Relaxed crystal structures

AcAgSe2 (P21/c), relaxed in r2SCAN:
{"group": "P2_1/c", "cell": {"a": 7.27, "b": 7.945, "c": 7.635, "beta": 99.37}, "sites": [["Ag", "4e", 0.089, 0.155, 0.0555], ["Ac", "4e", 0.3053, 0.5493, 0.1995], ["Se", "4e", 0.0948, 0.6135, 0.7905], ["Se", "4e", 0.4282, 0.2314, 0.9946]]}

LaAgTe2 (P21/c), relaxed in r2SCAN:
{"group": "P2_1/c", "cell": {"a": 7.468, "b": 8.243, "c": 7.982, "beta": 97.02}, "sites": [["La", "4e", 0.1974, 0.043, 0.2995], ["Ag", "4e", 0.4261, 0.6595, 0.4577], ["Te", "4e", 0.0678, 0.7266, 0.501], ["Te", "4e", 0.3943, 0.1069, 0.7102]]}
